Relaxed structures: Pm-3m FeCo(110) on Fm-3m NiO(100)

3 cells of FeCo(110) on 2 of NiO(100), with [001] along [011]; the film is strained by +3.8% and −2.3% in the plane and −0.9% along its normal. The learned potential PET-MAD placed the film on the substrate, for up to three pairs of terminations. DFT then relaxed up to 6 Å on each side of the interface, with the rest of the substrate held and the rest of the film rigid, and the same atoms of each slab alone.

The strained slab of Pm-3m FeCo(110) alone (18 Co and 18 Fe atoms), relaxed in r2SCAN+rVV10:
36
Lattice="2.9364 0 0 0 11.725 0 0 0 23.04" pbc="T T F"
Fe 1.47 0.011 6.57
Fe 1.47 3.92 6.57
Fe 1.47 7.828 6.57
Co 0.002 1.966 6.675
Co 0.002 5.874 6.675
Co 0.002 9.782 6.675
Fe 1.47 1.965 8.545
Fe 1.47 5.874 8.545
Fe 1.47 9.782 8.545
Co 0.002 0.011 8.566
Co 0.002 3.92 8.566
Co 0.002 7.828 8.566
Fe 1.47 0.011 10.536
Co 0.002 1.965 10.541
Fe 1.47 3.92 10.536
Co 0.002 5.874 10.541
Fe 1.47 7.828 10.536
Co 0.002 9.782 10.541
Co 0.002 0.011 12.511
Fe 1.47 1.965 12.511
Co 0.002 3.92 12.511
Fe 1.47 5.874 12.511
Co 0.002 7.828 12.511
Fe 1.47 9.782 12.511
Fe 1.47 0.011 14.494
Co 0.002 1.965 14.494
Fe 1.47 3.92 14.494
Co 0.002 5.874 14.494
Fe 1.47 7.828 14.494
Co 0.002 9.782 14.494
Co 0.002 0.011 16.476
Fe 1.47 1.965 16.476
Co 0.002 3.92 16.476
Fe 1.47 5.874 16.476
Co 0.002 7.828 16.476
Fe 1.47 9.782 16.476
